Relaxed point defects in ScC (Pnma)

Each is one defect in a periodic cell, named by the atoms that it adds and removes. Nearby atoms may have rearranged, and its site needn't be the most stable one. Unless it was free, the lattice is the bulk crystal's, which may come from another functional.

Si in place of one C atom (C31Sc32Si), relaxed in r2SCAN:
64
Lattice="0 9.4299 0 -6.0024 -4.715 -7.0264 -6.0024 4.715 7.0264" pbc="T T T"
Sc -5.608 -3.542 -6.037
Sc -5.576 1.183 -6.005
C -4.496 -1.935 -4.37
C -4.497 -0.384 -4.371
C -4.503 2.742 -4.393
C -4.497 4.312 -4.402
Sc -6.654 -1.151 -4.205
Sc -6.641 3.531 -4.204
Sc -5.415 5.952 -2.966
Sc -5.358 1.185 -2.807
C -7.516 0.401 -2.674
C -7.525 1.956 -2.654
C -7.53 5.114 -2.682
C -7.532 6.682 -2.67
Sc -3.344 3.463 -2.584
Sc -9.385 -1.196 -2.491
Sc -3.398 -1.181 -2.495
Sc -9.406 3.526 -2.509
Sc -6.527 3.429 -1.015
Sc -6.386 8.254 -1.004
C -10.509 1.963 -0.854
Si -4.531 5.062 -0.855
C -4.502 6.919 -0.932
C -10.508 0.385 -0.846
C -4.506 0.45 -0.834
C -4.505 2.018 -0.849
C -10.489 5.107 -0.84
C -10.49 6.673 -0.846
Sc -8.381 1.152 -0.683
Sc -2.352 1.182 -0.707
Sc -8.331 5.88 -0.692
Sc -2.213 5.941 -0.688
Sc -9.665 3.533 0.684
Sc -9.636 8.243 0.686
Sc -3.639 8.265 0.695
Sc -3.575 3.449 0.814
C -1.479 7.496 0.841
C -7.529 2.734 0.883
C -1.443 2.746 0.857
C -7.536 4.301 0.884
C -1.447 4.323 0.856
C -7.489 7.47 0.862
C -7.499 9.039 0.859
C -1.48 9.054 0.857
Sc -5.614 1.182 1.021
Sc -5.676 5.966 1.153
Sc -8.613 5.865 2.498
Sc -2.622 5.881 2.486
Sc -8.613 10.611 2.515
Sc -2.593 10.581 2.501
C -4.501 2.735 2.707
C -4.497 4.311 2.721
C -4.503 7.464 2.655
C -4.49 9.034 2.675
Sc -6.642 3.526 2.831
Sc -6.644 8.271 2.832
Sc -5.349 5.885 4.224
Sc -5.328 10.607 4.217
C -7.501 6.673 4.348
C -7.469 9.836 4.346
C -7.491 5.103 4.367
C -7.475 11.402 4.352
Sc -6.385 8.247 6.017
Sc -6.372 12.991 6.008
